Relaxed surfaces of TlSe13GeCu3In6 (R3)

Miller indices refer to the conventional cell with roughly a = 10.7 Å, c = 19.5 Å. A slab's termination, or an adsorbate's site, needn't be the most stable one. Unless it was free, the lattice is the bulk crystal's, which may come from another functional.

A (01-12) slab (6 Cu, 2 Ge, 12 In, 26 Se and 2 Tl atoms), relaxed in r2SCAN+rVV10 with the first 16 atoms held:
48
Lattice="8.9293 0 0 0 10.6502 0 0 0 27.58" pbc="T T F"
Cu 0.937 9.922 11.994
Se 8.826 7.722 12.338
Se 4.576 2.459 12.351
In 6.355 0.599 12.755
In 1.801 6.113 12.925
Se 5.42 8.899 13.24
Se 0.866 3.741 13.359
Tl 6.754 5.325 13.692
Cu 2.736 2.237 13.888
Se 1.943 0 14.021
Cu 3.605 9.142 14.803
Se 7.452 1.588 15.002
Se 3.131 6.787 15.019
Ge 0.239 0 15.638
Se 3.842 3.267 15.768
Se 8.203 8.433 15.793
Se 4.398 5.069 7.361
Se 1.164 6.817 8.151
Cu 5.459 6.869 8.155
Se 5.798 1.458 8.371
Cu 5.808 3.693 8.695
Ge 2.714 5.318 8.988
Se 6.492 8.639 9.045
Se 1.844 3.071 9.101
In 8.241 6.91 9.942
In 3.875 1.521 10.02
Se 2.533 9.933 10.154
Se 7.036 4.664 10.485
In 4.541 8.48 10.811
Se 8.161 0.586 10.92
In 0.045 3.028 11.026
Se 3.737 5.916 11.122
Se 0.036 4.649 16.687
In 5.498 1.591 16.827
In 1.26 6.967 16.797
Se 4.436 9.893 16.95
In 1.92 3.068 17.498
Se 5.649 5.988 17.625
Se 1.05 0.581 17.814
In 6.428 8.466 17.82
Cu 7.175 4.27 18.101
In 3.584 5.726 19.089
Se 6.288 2.434 19.163
Se 1.997 7.712 19.157
Se 2.7 3.515 19.918
In 8.214 0.761 19.958
Tl 3.88 10.425 19.95
Se 6.888 9.12 20.218

A (01-12) slab (6 Cu, 2 Ge, 12 In, 26 Se and 2 Tl atoms), relaxed in r2SCAN+rVV10 with the first 18 atoms held:
48
Lattice="8.9293 0 0 0 10.6502 0 0 0 27.793" pbc="T T F"
In 3.777 5.924 11.641
In 8.152 0.788 11.811
Se 2.842 3.573 12.126
Se 7.217 9.066 12.245
Tl 4.176 0 12.578
Cu 0.158 7.562 12.774
Se 8.294 5.325 12.907
Cu 1.027 3.817 13.689
Se 0.553 1.462 13.905
Se 4.874 6.913 13.888
Ge 6.591 5.325 14.524
Se 5.625 3.108 14.679
Se 1.264 8.592 14.654
In 7.581 1.537 15.647
In 2.851 6.821 15.631
Se 6.26 9.943 15.725
Se 1.781 4.513 15.923
In 8.295 8.514 16.399
Se 7.592 1.457 7.254
Ge 0.531 0.04 7.75
Se 3.804 3.133 7.905
Se 8.192 8.415 8.046
In 5.59 1.54 8.852
Se 8.861 4.343 8.967
In 0.563 6.728 9.469
Se 4.344 9.989 9.476
In 2.045 2.971 9.705
Se 5.603 5.939 9.85
In 6.309 8.454 9.877
Se 1.221 0.524 10.201
Cu 7.323 4.536 10.834
Se 2.027 7.8 11.242
Se 6.237 2.401 11.288
Se 3.241 0.642 16.466
In 3.85 3.164 16.675
Se 7.436 5.993 16.683
Cu 4.922 10.005 17.742
In 1.175 0.638 17.876
Se 3.673 7.716 17.918
Se 8.271 2.441 18.038
In 5.523 6.073 18.655
Se 0.248 9.096 18.82
Cu 6.366 1.456 19.008
Se 4.856 3.548 19.006
Tl 0.818 5.82 19.146
Cu 6.95 9.405 19.531
Se 5.06 10.549 20.023
Se 7.028 7.122 20.383

A (10-11) slab (6 Cu, 2 Ge, 12 In, 26 Se and 2 Tl atoms), relaxed in r2SCAN+rVV10 with the first 24 atoms held:
48
Lattice="8.9293 0 0 -2.578 8.5491 0 0 0 31.3865" pbc="T T F"
Se 5.42 3.489 11.746
Ge 0.239 6.456 11.869
Se -0.103 2.05 12.105
Cu 3.605 4.863 12.529
Se 1.167 8.529 12.715
Se 4.359 7.044 13.376
In 1.801 1.507 13.729
Se -0.726 5.196 13.7
Se 3.131 3.565 14.506
Tl 6.754 1.616 14.823
In 6.368 6.673 14.961
In 1.229 4.975 15.532
Se 0.866 0.369 15.855
Se 1.998 7.332 16.23
Se 5.586 5.048 16.793
Se -0.091 3.638 17.337
Cu 0.158 8.395 17.361
Se 3.842 1.958 17.726
In 3.777 6.489 17.937
Cu 7.289 5.066 18.501
Se 7.452 0.313 18.563
In 1.943 3.275 18.874
Se -0.635 7.106 19.194
In 5.429 1.62 19.72
Se 4.367 4.972 7.898
Se -0.48 3.506 8.118
In 2.098 3.888 8.742
Se 2.51 1.321 8.876
Cu 3.673 6.74 9.188
Se 6.59 0.434 9.353
In 6.443 4.446 9.543
Cu 0.387 2.059 9.809
Se -1.474 6.87 10.203
In 4.455 1.382 10.552
Se 2.188 5.589 10.795
In 5.47 8.217 11.396
Se 2.754 5.446 20.023
Ge -2.353 8.344 20.247
Se 6.326 3.957 20.424
Se 1.095 1.914 21.011
Cu 0.928 6.745 20.981
Se 4.324 0.395 21.724
In -0.729 3.616 22.213
Se 5.77 7.203 22.151
Tl 3.808 4.078 22.692
In 6.629 0.442 22.82
Se 0.793 5.452 22.955
Se 7.182 2.386 24.259

A (11-20) slab (6 Cu, 2 Ge, 12 In, 26 Se and 2 Tl atoms), relaxed in r2SCAN+rVV10 with the first 17 atoms held:
48
Lattice="8.9293 0 0 -3.7734 13.3762 0 0 0 25.2756" pbc="T T F"
Se 5.798 7.633 10.945
In 0.923 2.671 10.979
In -1.229 9.375 11.02
Se 7.828 0.928 11.071
Cu -0.158 13.19 11.72
Se 0.103 4.953 11.88
Se -1.998 11.654 11.943
In 2.561 10.348 12.525
Se 0.726 8.407 12.591
In 4.408 3.439 12.672
Se 2.509 1.694 12.751
Se 3.509 5.854 13.057
Se 1.712 12.661 13.224
Cu 5.324 7.417 13.3
Se 4.571 9.651 13.996
Se 6.443 2.766 14.101
Cu -0.937 4.608 14.08
Se 6.846 1.66 7.22
In -2.614 9.414 7.505
In -0.349 3.431 7.718
Se -2.816 12.308 7.662
Se -0.805 5.896 7.871
Cu 2.343 0.595 8.454
Se 1.996 2.909 8.59
Se 0.001 9.34 8.774
Cu 1.364 11.139 9.369
Ge 6.118 1.537 9.452
Se 0.592 13.301 9.452
Tl 1.876 6.842 9.737
In 5.232 12.113 10.025
Se 5.189 3.691 10.106
Se 3.406 10.243 10.056
In 7.12 5.547 10.252
Se 7.042 6.673 14.739
Tl 4.845 12.896 14.713
Ge -0.206 8.418 14.872
In 2.412 5.415 15.393
Se 0.653 3.63 15.511
Se -1.109 10.41 15.631
In 0.842 12.152 15.646
In 4.745 2.68 16.05
Se 1.501 7.714 16.412
In 3.609 9.447 16.408
Se 3.287 0.757 16.623
Cu 5.684 6.782 16.644
Se 2.95 11.835 17.066
Se 4.329 4.935 17.166
Se 5.457 8.613 17.92

A (2-1-13) slab (9 Cu, 3 Ge, 18 In, 39 Se and 3 Tl atoms), relaxed in r2SCAN+rVV10 with the first 33 atoms held:
72
Lattice="8.9293 0 0 2.578 17.3188 0 0 0 28.2212" pbc="T T F"
Cu 6.193 0.448 11.784
Se 9.656 5.291 11.821
Se 10.641 16.175 11.876
In 7.7 7.114 12.107
In 9.707 13.819 12.392
Ge 8.69 3.187 12.535
Se 3.344 8.308 12.521
Se 2.681 12.108 12.473
Se 1.477 1.477 12.561
Tl 4.754 14.842 12.795
Cu 1.641 9.946 13.004
Se 4.571 4.476 13.511
In 2.561 6.102 13.586
Se 6.087 11.371 13.759
Se 5.087 0.223 13.915
In 3.501 2.235 14.133
In 5.152 9.016 14.219
Se 6.931 7.144 14.565
Se 8.376 14.006 14.584
Se 7.762 3.436 14.759
Se 9.565 10.057 15.155
Cu 7.902 11.75 15.295
Se 2.669 16.71 15.426
In 6.986 0.969 15.495
Cu 8.771 7.943 15.897
Se 3.304 12.786 15.933
Se 1.712 6.351 15.989
In 10.278 14.609 16.22
In 0.777 3.995 16.505
Se 2.681 2.284 16.585
Ge 2.339 10.682 16.647
Se 5.922 15.803 16.634
Se 4.055 8.972 16.674
Se 6.292 2.378 7.398
Se 9.663 15.292 7.75
Se 1.144 0.599 8.287
Se 10.373 11.574 8.285
Ge 8.439 12.958 8.322
In 5.892 0.068 8.573
Cu 8.147 1.752 8.654
In 5.769 4.046 9.358
Se 3.15 4.12 9.505
In 2.673 15.784 9.471
Se 5.158 10.11 9.695
Se 4.637 14.225 9.702
In 3.381 11.95 9.925
In 2.6 1.702 10.109
Se 5.999 6.507 10.161
Se 6.86 17.062 10.484
Se 7.745 13.376 10.776
Se 7.262 2.36 10.872
Cu 4.343 5.193 11.312
Se 8.953 9.248 11.338
In 6.943 10.913 11.302
Cu 1.533 0.148 17.236
Tl 6.005 5.386 17.333
Se 7.12 11.914 17.568
In 5.166 13.594 17.657
Se 6.183 1.523 17.97
Se 7.856 7.723 18.131
In 7.86 16.473 18.068
In 6.153 9.549 18.236
Cu 8.398 1.413 18.744
Se 8.431 3.844 18.685
Se 9.634 14.755 18.785
Se 10.461 10.628 18.914
Cu 2.625 16.045 19.213
Se 1.375 0.52 19.573
In 3.619 11.648 19.978
Se 4.154 14.165 20.001
Tl 7.952 12.189 20.444
Se 5.441 10.083 20.714
